Relaxed structures from a DFT study of Ta on Si's site in SiGe (F-43m)

They can include metastable forms and reference structures, such as a clean host or a free molecule. Learned potentials proposed many of the starting structures, and made any amorphous part.

A periodic cell (Ge128Si127Ta, net moment 1 μB), relaxed in DD-r2SCAN (7.7% exact exchange):
256
Lattice="-11.077 11.077 11.077 11.077 -11.077 11.077 11.077 11.077 -11.077" pbc="T T T"
Si 9.693 9.692 -9.693
Ge 8.309 8.309 -8.308
Si 9.693 6.925 -6.922
Si 6.924 9.693 -6.926
Ge 8.309 5.538 -5.538
Ge 13.847 5.569 -5.503
Ge 11.076 8.31 -5.535
Ge 8.315 11.077 -5.547
Si 6.923 6.922 -4.155
Si 9.691 9.694 -4.153
Si 6.934 12.464 -4.169
Si 9.691 4.156 -4.147
Si 15.231 4.158 -4.144
Si 12.458 6.944 -4.131
Ge 2.768 2.769 -2.77
Ge 8.306 2.77 -2.764
Ge 13.846 2.771 -2.764
Ge 5.539 5.536 -2.771
Ge 11.075 5.543 -2.763
Ge 8.306 8.308 -2.769
Ge 5.554 11.076 -2.796
Ge 8.305 13.845 -2.77
Ge 5.536 16.615 -2.769
Si 4.148 1.385 -1.38
Si 9.691 1.385 -1.382
Si 15.231 1.385 -1.382
Si 6.922 4.153 -1.382
Si 12.461 4.156 -1.382
Si 4.152 6.919 -1.389
Si 9.69 6.925 -1.381
Si 6.92 9.693 -1.387
Si 4.173 12.461 -1.419
Si 9.689 12.462 -1.384
Si 6.918 15.229 -1.384
Ge 2.829 11 -0.088
Ge 2.766 -0.001 0.001
Ge 8.306 0 0.001
Ge 13.845 0 0.001
Ge 19.386 0 0.001
Ge 0.002 2.77 0.001
Ge 5.536 2.769 0.001
Ge 11.077 2.769 0.001
Ge 16.615 2.769 0.001
Ge 2.768 5.537 -0.002
Ge 8.31 5.535 0.001
Ge 13.846 5.541 0.002
Ge 0.005 8.303 -0.005
Ge 5.547 8.294 -0.001
Ge 11.075 8.311 0.002
Ge 8.304 11.077 -0.001
Ge 5.533 13.841 -0.001
Ge 2.763 16.62 -0.005
Ge 0 19.386 -0.002
Si 4.152 -1.385 1.385
Si 9.694 -1.383 1.384
Si 15.228 -1.383 1.385
Si 1.384 1.385 1.385
Si 6.921 1.385 1.385
Si 12.461 1.385 1.385
Si 18.001 1.385 1.385
Si -1.384 4.154 1.385
Si 4.152 4.154 1.384
Si 9.694 4.152 1.385
Si 15.228 4.152 1.384
Si 1.384 6.92 1.385
Si 6.928 6.915 1.386
Si 12.461 6.926 1.385
Si 4.165 9.673 1.389
Si 9.689 9.694 1.384
Ta 1.384 12.462 1.385
Si 6.919 12.462 1.385
Si 4.165 15.25 1.38
Si 1.384 18.003 1.385
Ge 2.768 -2.768 2.771
Ge 8.31 -2.766 2.769
Ge 0.002 -0.001 2.768
Ge 5.536 0 2.768
Ge 11.077 0 2.768
Ge 16.615 0 2.768
Ge -2.768 2.769 2.768
Ge 2.766 2.77 2.768
Ge 8.306 2.769 2.768
Ge 13.845 2.769 2.768
Ge 0 5.537 2.771
Ge 5.536 5.538 2.769
Ge 11.076 5.541 2.768
Ge 16.612 5.535 2.769
Ge 2.763 8.304 2.775
Ge 8.304 8.31 2.768
Ge 5.533 11.082 2.77
Ge -2.765 13.841 2.77
Ge 8.304 13.846 2.77
Ge 0.005 16.62 2.775
Ge -0.061 11 2.857
Ge 2.829 13.923 2.857
Si -1.38 1.385 4.15
Si 4.148 1.384 4.15
Si 4.152 -4.15 4.159
Si 1.384 -1.384 4.156
Si 6.922 -1.384 4.152
Si 12.461 -1.387 4.151
Si 9.691 1.385 4.151
Si 15.231 1.385 4.151
Si -4.154 4.153 4.152
Si 1.384 4.153 4.156
Si 6.921 4.154 4.151
Si 12.461 4.156 4.151
Si -1.384 6.919 4.159
Si 4.152 6.921 4.155
Si 9.69 6.927 4.15
Si -4.152 9.693 4.156
Si 1.38 9.654 4.199
Si 6.918 9.694 4.153
Si -1.406 12.461 4.188
Si 4.173 12.462 4.188
Si 9.689 12.462 4.154
Si -4.15 15.229 4.153
Si 6.92 15.23 4.156
Si 1.388 15.269 4.199
Ge 8.306 -5.539 5.539
Ge 5.539 -2.767 5.54
Ge 11.075 -2.773 5.533
Ge 16.618 -2.772 5.533
Ge 2.768 0.001 5.54
Ge 8.306 -0.001 5.534
Ge 13.846 -0.002 5.533
Ge 0 2.769 5.54
Ge 5.53 2.769 5.53
Ge 11.076 2.771 5.533
Ge 16.616 2.77 5.534
Ge -2.771 5.536 5.54
Ge 2.769 5.536 5.542
Ge 8.304 5.542 5.533
Ge 13.847 5.543 5.533
Ge -5.538 8.308 5.539
Ge 5.536 8.309 5.539
Ge 11.075 8.321 5.525
Ge 8.305 11.078 5.539
Ge -5.537 13.845 5.539
Ge -0.002 8.277 5.574
Ge -2.786 11.076 5.565
Ge 2.767 11.073 5.55
Ge 5.554 13.848 5.565
Ge 0.001 13.85 5.55
Si 6.923 -4.153 6.925
Si 12.458 -4.174 6.901
Si 4.154 -1.383 6.926
Si 9.691 -1.387 6.917
Si 15.231 -1.389 6.913
Si 1.384 1.385 6.925
Si 6.911 1.383 6.908
Si 12.461 1.385 6.915
Si -1.386 4.152 6.925
Si 4.154 4.152 6.924
Si 9.691 4.158 6.913
Si 15.231 4.156 6.917
Si -4.155 6.922 6.925
Si 1.386 6.903 6.946
Si 6.922 6.924 6.922
Si 12.463 6.944 6.901
Si -6.923 9.694 6.922
Si -1.386 9.688 6.933
Si 4.154 9.69 6.93
Si 9.691 9.694 6.921
Si -4.166 12.464 6.939
Si 1.384 12.462 6.931
Si 6.934 12.46 6.939
Ge 8.315 -8.308 8.316
Ge 5.541 -5.535 8.314
Ge 11.076 -5.541 8.304
Ge 2.77 -2.756 8.321
Ge 8.309 -2.768 8.308
Ge 13.847 -2.8 8.273
Ge -0.001 0.001 8.31
Ge 5.54 0.001 8.307
Ge 11.078 -0.004 8.296
Ge 2.769 2.768 8.31
Ge 8.291 2.771 8.281
Ge 13.844 2.773 8.296
Ge -0.002 5.525 8.321
Ge 5.539 5.538 8.308
Ge 11.075 5.569 8.273
Ge -2.773 8.305 8.314
Ge 2.77 8.304 8.314
Ge 8.306 8.31 8.306
Ge -5.547 11.077 8.316
Ge -0.001 11.075 8.313
Ge 5.539 11.076 8.313
Si 12.465 -1.423 9.647
Si 12.457 4.192 9.647
Si 9.697 -9.693 9.697
Si 6.924 -6.923 9.695
Si 12.461 -6.924 9.69
Si 4.155 -4.15 9.696
Si 9.693 -4.156 9.691
Si 1.383 -1.377 9.7
Si 6.927 -1.383 9.693
Si 4.156 1.385 9.693
Si 9.671 1.385 9.658
Si 1.385 4.146 9.7
Si 6.925 4.153 9.69
Si -6.925 6.925 9.691
Si -1.387 6.919 9.696
Si 4.155 6.921 9.696
Si 9.693 6.927 9.688
Si -4.156 9.693 9.695
Si 1.384 9.69 9.695
Si 6.923 9.693 9.695
Ge 11.016 2.846 10.989
Ge 8.309 -5.539 11.077
Ge 5.541 -2.767 11.078
Ge 2.771 0.004 11.081
Ge 8.312 0.005 11.076
Ge -0.003 2.765 11.081
Ge 5.541 2.769 11.076
Ge -2.773 5.536 11.078
Ge 2.77 5.536 11.079
Ge 8.298 5.552 11.076
Ge -5.541 8.309 11.077
Ge -0.001 8.306 11.079
Ge 5.535 8.311 11.078
Si 6.917 -4.162 12.46
Si 4.156 -1.383 12.462
Si 9.68 -1.404 12.457
Si 1.384 1.385 12.462
Si 6.925 1.385 12.462
Si -1.388 4.152 12.462
Si 4.156 4.152 12.461
Si 9.68 4.173 12.466
Si -4.149 6.931 12.46
Si 1.384 6.921 12.462
Si 6.917 6.931 12.463
Ge 2.77 -2.766 13.844
Ge 8.298 -2.783 13.848
Ge -0.003 0.004 13.843
Ge 5.541 0 13.847
Ge 2.771 2.765 13.843
Ge -0.002 5.536 13.844
Ge 5.541 5.536 13.845
Ge -5.53 5.553 13.848
Ge 2.769 8.306 13.845
Si 4.155 -4.152 15.228
Si 1.385 -1.377 15.223
Si 4.156 1.385 15.231
Si 1.383 4.146 15.223
Si -1.387 6.921 15.228
Si 4.155 6.919 15.227
Ge 2.769 0.001 16.614
Ge -0.001 2.768 16.614
Ge 2.77 5.525 16.602
Si 1.384 1.385 17.999
Si -1.386 4.152 17.999
Si 4.154 4.152 17.998
Ge 2.769 -2.767 19.381
Ge 0 0.001 19.384
Si 1.384 -1.384 20.767

A periodic cell (Ge128Si127Ta, charge -1, net moment 2 μB), relaxed in DD-r2SCAN (7.7% exact exchange):
256
Lattice="-11.077 11.077 11.077 11.077 -11.077 11.077 11.077 11.077 -11.077" pbc="T T T"
Ge 8.307 8.307 -8.307
Si 6.924 9.692 -6.925
Si 6.921 15.229 -6.923
Ge 13.842 5.563 -5.513
Ge 5.539 8.307 -5.54
Ge 11.076 8.307 -5.538
Ge 8.318 11.077 -5.55
Ge 5.538 13.847 -5.538
Si 15.233 4.157 -4.153
Si 6.925 6.921 -4.156
Si 4.156 9.69 -4.155
Si 9.694 9.692 -4.155
Si 6.94 12.461 -4.171
Si 12.462 6.94 -4.136
Si 4.149 15.227 -4.15
Ge 2.768 2.77 -2.768
Ge 8.307 2.77 -2.77
Ge 5.539 5.537 -2.77
Ge 11.076 5.539 -2.77
Ge 8.309 8.307 -2.77
Ge 5.563 11.08 -2.794
Ge 2.767 13.845 -2.763
Ge 5.536 16.613 -2.767
Si 4.146 1.385 -1.377
Si 15.23 1.385 -1.387
Si 1.385 4.156 -1.384
Si 6.924 4.152 -1.384
Si 12.462 4.154 -1.387
Si 4.156 6.922 -1.387
Si 9.694 6.921 -1.384
Si 6.924 9.69 -1.387
Si 4.179 12.448 -1.41
Si 9.69 12.461 -1.384
Si 6.919 15.227 -1.38
Si 4.149 17.996 -1.38
Si 1.383 20.767 -1.384
Ge 2.838 11.007 -0.07
Ge 2.765 -0.002 0.004
Ge 8.308 0.001 0
Ge 13.842 0.003 -0.002
Ge 19.385 -0.001 0.001
Ge 0.003 2.771 0.004
Ge 5.537 2.77 0.001
Ge 11.08 2.766 -0.002
Ge 16.614 2.768 0
Ge 2.769 5.542 0
Ge 8.318 5.527 0.001
Ge 13.845 5.538 0
Ge 0.001 8.314 0.002
Ge 5.563 8.283 0.004
Ge 11.076 8.309 0.001
Ge 8.304 11.077 0
Ge 5.532 13.845 0.002
Ge 2.767 16.609 0.002
Ge -0.001 19.382 0
Si 4.153 -1.387 1.386
Si 9.699 -1.378 1.385
Si 15.223 -1.378 1.385
Si 1.384 1.385 1.385
Si 6.923 1.385 1.385
Si 12.461 1.385 1.385
Si 18 1.385 1.385
Si 9.699 4.147 1.385
Si 15.223 4.147 1.385
Si -1.385 4.156 1.386
Si 4.153 4.156 1.384
Si 1.384 6.928 1.385
Si 6.94 6.906 1.384
Si 12.461 6.923 1.385
Si 4.179 9.667 1.371
Si 9.69 9.693 1.384
Ta 1.384 12.462 1.385
Si 6.918 12.462 1.385
Si 4.179 15.257 1.399
Si 1.384 17.996 1.385
Si -1.385 20.767 1.384
Ge 8.318 -2.758 2.769
Ge 13.845 -2.769 2.77
Ge 0.003 -0.002 2.766
Ge 5.537 -0.001 2.769
Ge 11.08 0.003 2.771
Ge 16.614 0.001 2.77
Ge -2.769 2.77 2.769
Ge 2.765 2.771 2.766
Ge 8.308 2.768 2.77
Ge 13.842 2.766 2.771
Ge -0.001 5.542 2.77
Ge 5.538 5.539 2.77
Ge 11.077 5.538 2.77
Ge 16.604 5.527 2.769
Ge 2.767 8.314 2.768
Ge 8.307 8.307 2.77
Ge -0.07 11.007 2.839
Ge 5.532 11.078 2.768
Ge -2.764 13.845 2.768
Ge 8.304 13.846 2.77
Ge 2.839 13.916 2.839
Ge 0.001 16.609 2.768
Ge 2.769 19.382 2.77
Si -1.378 1.385 4.147
Si 4.146 1.384 4.147
Si 4.156 -4.153 4.157
Si 9.694 -4.152 4.154
Si 1.385 -1.387 4.154
Si 6.924 -1.383 4.154
Si 12.462 -1.384 4.156
Si 9.692 1.385 4.156
Si 15.23 1.384 4.156
Si 1.383 4.156 4.154
Si 6.921 4.154 4.152
Si 12.46 4.154 4.156
Si -1.388 6.922 4.157
Si 4.149 6.927 4.15
Si 9.692 6.925 4.152
Si 15.229 6.921 4.154
Si -4.156 9.69 4.157
Si 1.37 9.667 4.18
Si 6.919 9.696 4.15
Si -1.411 12.448 4.18
Si 4.179 12.476 4.18
Si -4.151 15.227 4.15
Si 1.398 15.257 4.18
Si -1.381 17.996 4.15
Ge 8.309 -5.537 5.54
Ge 5.539 -2.767 5.54
Ge 11.076 -2.77 5.539
Ge 2.768 -0.001 5.538
Ge 8.307 0 5.539
Ge 13.846 0 5.542
Ge 0 2.77 5.538
Ge 5.527 2.769 5.527
Ge 11.076 2.769 5.542
Ge -2.771 5.537 5.54
Ge 2.769 5.539 5.539
Ge 8.306 5.54 5.537
Ge 13.846 5.539 5.539
Ge -5.541 8.307 5.54
Ge 5.536 8.31 5.536
Ge 11.077 8.319 5.528
Ge 2.767 11.078 5.533
Ge 8.307 11.077 5.539
Ge -5.538 13.847 5.539
Ge 0.001 13.845 5.533
Ge -2.768 16.613 5.536
Ge 0.003 8.283 5.563
Ge -2.795 11.08 5.563
Ge 5.563 13.843 5.564
Si 9.694 -6.923 6.925
Si 6.925 -4.151 6.926
Si 12.462 -4.171 6.906
Si 4.153 -1.383 6.925
Si 9.696 -1.381 6.927
Si 1.384 1.385 6.923
Si 6.905 1.385 6.906
Si 12.461 1.385 6.928
Si -1.385 4.152 6.925
Si 4.151 4.154 6.922
Si 9.689 4.157 6.922
Si -4.157 6.921 6.926
Si 1.383 6.906 6.941
Si 6.92 6.926 6.921
Si 12.46 6.94 6.906
Si -6.926 9.692 6.925
Si -1.388 9.69 6.924
Si 4.149 9.696 6.92
Si 9.692 9.694 6.922
Si -4.172 12.461 6.941
Si 1.384 12.462 6.919
Si 6.94 12.462 6.941
Si -6.924 15.229 6.922
Si -1.381 15.227 6.92
Ge 8.318 -8.308 8.319
Ge 5.539 -5.537 8.31
Ge 11.076 -5.538 8.308
Ge 2.768 -2.758 8.319
Ge 8.309 -2.767 8.31
Ge 13.842 -2.794 8.283
Ge -0.001 0.001 8.309
Ge 5.539 0 8.308
Ge 11.078 0.001 8.314
Ge -2.77 2.77 8.308
Ge 2.769 2.768 8.309
Ge 8.282 2.766 8.283
Ge 0 5.527 8.319
Ge 5.536 5.54 8.307
Ge 11.08 5.563 8.283
Ge -8.308 8.307 8.308
Ge -2.771 8.307 8.31
Ge 2.769 8.307 8.307
Ge 8.306 8.31 8.307
Ge -5.55 11.077 8.319
Ge -0.001 11.077 8.305
Ge 5.538 11.077 8.307
Ge 2.769 13.846 8.305
Si 9.699 -9.693 9.7
Si 6.924 -6.923 9.694
Si 4.153 -4.152 9.694
Si 9.696 -4.15 9.697
Si 1.384 -1.378 9.7
Si 6.926 -1.381 9.697
Si 12.475 -1.41 9.667
Si 4.155 1.385 9.693
Si 9.666 1.399 9.667
Si 1.384 4.147 9.7
Si 6.921 4.157 9.69
Si 12.447 4.18 9.667
Si -1.385 6.921 9.694
Si 4.151 6.925 9.693
Si 9.689 6.924 9.69
Si -4.156 9.692 9.694
Si 1.383 9.693 9.69
Si 6.921 9.694 9.693
Si -1.385 12.461 9.69
Ge 11.007 2.839 11.007
Ge 8.307 -5.538 11.077
Ge 5.539 -2.77 11.077
Ge 2.77 0.003 11.081
Ge 8.313 0.001 11.079
Ge -0.002 2.766 11.08
Ge 5.541 2.769 11.077
Ge -2.77 5.539 11.077
Ge 2.769 5.538 11.078
Ge 8.282 5.563 11.081
Ge -5.539 8.307 11.077
Ge 0 8.309 11.077
Ge 5.527 8.319 11.078
Si 9.666 4.18 12.448
Si 6.905 -4.171 12.463
Si 4.155 -1.384 12.463
Si 9.666 -1.41 12.476
Si 1.384 1.385 12.462
Si 6.927 1.385 12.462
Si -1.387 4.154 12.463
Si 4.155 4.154 12.461
Si -4.137 6.94 12.463
Si 1.384 6.923 12.462
Si 6.905 6.94 12.461
Ge 2.769 -2.768 13.846
Ge 8.282 -2.794 13.843
Ge -0.002 0.003 13.843
Ge 5.541 0 13.847
Ge 2.77 2.766 13.843
Ge -0.001 5.538 13.846
Ge 5.539 5.539 13.847
Ge -5.514 5.563 13.843
Si 1.384 -1.378 15.224
Si -1.387 1.385 15.231
Si 4.155 1.384 15.231
Si 1.384 4.147 15.224
Si -4.153 4.157 15.234
Si 4.153 6.921 15.229
Ge 2.769 0.001 16.615
Ge -0.001 2.768 16.615
Ge 2.768 5.527 16.605
Si 1.384 1.385 18
Ge 0 -0.001 19.386

A periodic cell (Ge128Si127Ta, charge +1), relaxed in r2SCAN:
256
Lattice="-11.0935 11.0935 11.0935 11.0935 -11.0935 11.0935 11.0935 11.0935 -11.0935" pbc="T T T"
Ge 11.079 11.103 -8.306
Ge 8.311 13.865 -8.311
Si 9.67 6.974 -6.897
Si 9.682 12.481 -6.909
Si 6.929 15.255 -6.922
Ge 8.295 5.577 -5.522
Ge 13.937 5.609 -5.499
Ge 5.533 8.336 -5.535
Ge 11.093 8.345 -5.534
Ge 8.281 11.102 -5.508
Ge 5.534 13.869 -5.526
Si 9.673 4.213 -4.117
Si 6.911 6.956 -4.138
Si 12.469 6.954 -4.144
Si 4.145 9.714 -4.14
Si 9.693 9.719 -4.145
Si 6.873 12.476 -4.1
Si 4.142 15.235 -4.123
Ge 8.319 2.773 -2.76
Ge 5.541 5.539 -2.768
Ge 8.308 8.336 -2.76
Ge 8.299 13.869 -2.761
Ge 5.541 16.637 -2.768
Ge 11.095 5.569 -2.748
Ge 5.448 11.106 -2.675
Ge 2.743 13.845 -2.719
Si 9.715 1.384 -1.386
Si 18.02 4.146 -1.387
Si 6.93 4.16 -1.379
Si 12.483 4.161 -1.383
Si 4.158 6.922 -1.385
Si 9.697 6.95 -1.37
Si 1.392 9.647 -1.388
Si 6.913 9.714 -1.372
Si 12.474 9.71 -1.381
Si 9.695 12.485 -1.381
Si 6.896 15.235 -1.369
Si 3.984 12.426 -1.211
Ge 2.776 0.005 -0.003
Ge 19.406 0.007 -0.002
Ge 5.549 2.766 0.003
Ge 11.101 2.77 0.001
Ge 16.631 2.769 -0.001
Ge 2.775 5.529 -0.002
Ge 8.328 5.537 0.006
Ge 13.871 5.549 0.003
Ge 5.56 8.293 -0.001
Ge 11.092 8.327 0.011
Ge 8.308 11.098 0.005
Ge 5.492 13.845 0.03
Ge 2.773 16.64 0
Ge 0 19.434 0
Ge 0.079 13.797 0.058
Ge 2.533 10.981 0.24
Si -1.238 9.755 1.338
Si 4.168 -1.378 1.378
Si 9.713 -1.386 1.386
Si 15.248 -1.383 1.392
Si 20.796 -1.372 1.388
Si 1.382 1.387 1.391
Si 6.94 1.383 1.386
Si 12.489 1.389 1.39
Si 18.02 1.388 1.39
Si 4.162 4.149 1.388
Si -1.391 4.151 1.391
Si 9.715 4.153 1.39
Si 15.268 4.173 1.39
Si 1.394 6.916 1.379
Si 6.941 6.916 1.391
Si 12.481 6.933 1.389
Si 4.161 9.647 1.381
Si 9.699 9.712 1.389
Si 6.915 12.476 1.396
Si 4.134 15.263 1.419
Si 1.399 18.047 1.374
Ge 0.585 11.174 2.188
Ta 0.125 13.74 2.648
Ge -2.683 8.371 2.738
Ge 2.716 13.797 2.694
Ge 2.773 -2.753 2.773
Ge 8.324 -2.773 2.772
Ge 13.856 -2.767 2.774
Ge 19.401 -2.749 2.774
Ge 5.551 0.001 2.775
Ge 11.099 0.002 2.775
Ge 16.631 0.007 2.778
Ge 2.773 2.769 2.778
Ge 8.331 2.762 2.775
Ge 13.876 2.783 2.776
Ge 0.006 5.537 2.767
Ge 5.564 5.52 2.774
Ge 11.096 5.545 2.777
Ge 2.824 8.25 2.782
Ge 8.316 8.318 2.772
Ge 13.87 8.314 2.779
Ge 5.527 11.073 2.759
Ge 8.315 13.865 2.767
Ge -0.023 16.726 2.796
Si 1.435 9.755 4.011
Si 4.183 -4.13 4.14
Si -1.372 6.938 4.145
Si 4.142 12.489 4.136
Si 9.709 -4.158 4.16
Si 15.237 -4.144 4.17
Si 1.385 -1.372 4.164
Si 6.942 -1.382 4.158
Si 12.478 -1.382 4.168
Si 18.011 -1.374 4.173
Si 4.164 1.386 4.163
Si 9.715 1.383 4.164
Si 15.248 1.392 4.171
Si 6.946 4.144 4.161
Si 1.382 4.151 4.164
Si 12.484 4.161 4.165
Si 4.184 6.883 4.174
Si 9.707 6.935 4.157
Si 6.923 9.703 4.156
Si -1.389 12.493 4.162
Si 9.703 12.477 4.151
Si 1.379 15.342 4.251
Ge 8.325 -5.546 5.545
Ge 8.322 5.547 5.542
Ge -2.767 5.554 5.54
Ge -5.529 8.319 5.537
Ge 5.543 8.312 5.544
Ge 11.094 8.321 5.543
Ge 0.035 8.371 5.456
Ge -2.768 11.058 5.541
Ge 2.772 11.082 5.506
Ge 8.314 11.09 5.537
Ge 5.55 13.863 5.523
Ge 5.558 -2.76 5.555
Ge 11.094 -2.775 5.551
Ge 2.776 0.007 5.554
Ge 8.33 -0.004 5.552
Ge 13.861 0.005 5.558
Ge -0.009 2.772 5.556
Ge 5.555 2.769 5.552
Ge 11.1 2.771 5.552
Ge 2.775 5.529 5.554
Ge 13.873 5.537 5.561
Ge -0.028 13.917 5.632
Si 15.245 -6.934 6.937
Si 6.936 -4.162 6.931
Si 12.476 -4.177 6.926
Si 4.165 -1.378 6.939
Si 9.71 -1.39 6.944
Si 1.383 1.388 6.94
Si 6.943 1.382 6.937
Si 4.16 4.146 6.94
Si -1.399 4.161 6.937
Si 9.711 4.165 6.927
Si -4.158 6.927 6.931
Si 6.935 6.932 6.93
Si 12.487 6.94 6.93
Si 1.389 6.962 6.892
Si -6.92 9.709 6.919
Si -1.346 9.694 6.911
Si 4.152 9.708 6.92
Si 9.708 9.711 6.924
Si -4.143 12.497 6.916
Si 1.397 12.463 6.919
Si 6.929 12.476 6.923
Si 4.179 15.23 6.94
Si 12.471 1.383 6.951
Ge 11.093 -5.574 8.303
Ge 5.552 -5.545 8.322
Ge 2.784 -2.762 8.331
Ge 8.322 -2.782 8.323
Ge 13.867 -2.8 8.306
Ge -0.005 0.007 8.329
Ge 5.559 0.001 8.329
Ge 11.108 -0.02 8.34
Ge 2.774 2.769 8.329
Ge 8.343 2.769 8.317
Ge 5.544 5.548 8.315
Ge 0 5.566 8.293
Ge 11.094 5.553 8.312
Ge -8.311 8.325 8.314
Ge -2.764 8.319 8.302
Ge 2.772 8.322 8.308
Ge 8.311 8.334 8.309
Ge -5.532 11.093 8.305
Ge 0.005 11.093 8.317
Ge 5.538 11.095 8.308
Ge 2.767 13.863 8.317
Ge 8.315 13.862 8.312
Si 12.479 -6.945 9.705
Si 4.165 -4.16 9.711
Si 9.693 -4.21 9.682
Si 6.947 -1.385 9.714
Si 4.162 1.38 9.712
Si 9.731 1.396 9.724
Si 6.926 4.137 9.688
Si 1.383 4.173 9.692
Si 12.447 4.17 9.733
Si -6.934 6.939 9.707
Si -1.391 6.927 9.699
Si 4.156 6.933 9.701
Si 9.727 6.964 9.683
Si -9.699 9.715 9.698
Si -4.146 9.709 9.693
Si 1.386 9.699 9.704
Si 6.928 9.715 9.702
Si -6.924 12.481 9.697
Si 4.155 12.474 9.704
Si 9.703 12.479 9.702
Ge 11.084 -2.844 11.042
Ge 8.273 5.609 11.023
Ge 11.088 -8.325 11.094
Ge 8.313 -5.565 11.091
Ge 5.559 -2.772 11.095
Ge 2.776 -0.004 11.098
Ge 8.361 -0.012 11.095
Ge -0.003 2.783 11.084
Ge 5.55 2.769 11.1
Ge -2.788 5.537 11.087
Ge 2.77 5.549 11.089
Ge -5.541 8.325 11.084
Ge -0.006 8.314 11.09
Ge 5.536 8.331 11.083
Ge -2.768 11.091 11.092
Ge 2.769 11.09 11.091
Si 6.975 -4.131 12.477
Si 4.162 -1.394 12.48
Si 1.383 1.389 12.471
Si 6.947 1.37 12.469
Si -1.392 4.161 12.476
Si 4.156 4.161 12.477
Si 9.615 4.249 12.488
Si -4.157 6.94 12.473
Si 1.384 6.933 12.479
Si 6.917 6.954 12.491
Ge 5.573 -5.527 13.867
Ge -0.002 0.002 13.861
Ge 5.55 -0.001 13.862
Ge 2.772 2.77 13.86
Ge 8.235 2.824 13.895
Ge -0.004 5.545 13.864
Ge -5.539 5.553 13.867
Ge 5.521 5.569 13.865
Si 1.387 -1.386 15.247
Si 6.956 -1.4 15.213
Si 4.159 1.384 15.245
Si -4.154 4.165 15.249
Si 1.383 4.153 15.245
Si 4.168 -4.166 15.257
Si 6.89 4.213 15.287
Ge 2.775 -0.003 16.634
Ge -0.002 2.762 16.629
Ge 5.533 2.773 16.642
Ge 2.767 5.537 16.632
Si 1.387 1.383 18.02
Si -1.387 4.144 18.014
Ge -0.002 0.001 19.409
Ge 2.77 2.766 19.411
